Relaxed surfaces of W5Ni6Pd7 (Pmmm)

Miller indices refer to the conventional cell with roughly a = 8.1 Å, b = 3.8 Å, c = 16.0 Å. A slab's termination, or an adsorbate's site, needn't be the most stable one. Unless it was free, the lattice is the bulk crystal's, which may come from another functional.

A (001) slab (12 Ni, 14 Pd and 10 W atoms), relaxed in r2SCAN with the first 15 atoms held:
36
Lattice="3.7624 0 0 0 8.0899 0 0 0 29.3253" pbc="T T F"
W 0 0 12.49
W 0 2.698 12.49
W 0 5.392 12.49
Ni 1.881 1.347 13.755
Ni 1.881 4.045 13.756
Ni 1.881 6.743 13.755
Ni 0 2.697 14.949
Ni 0 5.393 14.949
Ni 0 0 14.963
W 1.881 1.344 16.2
W 1.881 4.045 16.208
W 1.881 6.746 16.2
Pd 0 0 17.61
Pd 0 2.708 17.558
Pd 0 5.382 17.558
Pd 0 0 7.406
Pd 0 2.697 7.406
Pd 0 5.393 7.406
W 1.881 1.349 8.792
W 1.881 4.045 8.792
W 1.881 6.741 8.792
Ni 0 0 10.03
Ni 0 2.697 10.029
Ni 0 5.393 10.029
Ni 1.881 1.348 11.226
Ni 1.881 4.045 11.226
Ni 1.881 6.741 11.226
Pd 1.881 4.045 19.023
Pd 1.881 1.325 19.075
Pd 1.881 6.765 19.075
W 0 0 20.525
Pd 0 2.659 20.474
Pd 0 5.431 20.474
Pd 1.881 1.301 21.834
Pd 1.881 4.045 21.846
Pd 1.881 6.789 21.834
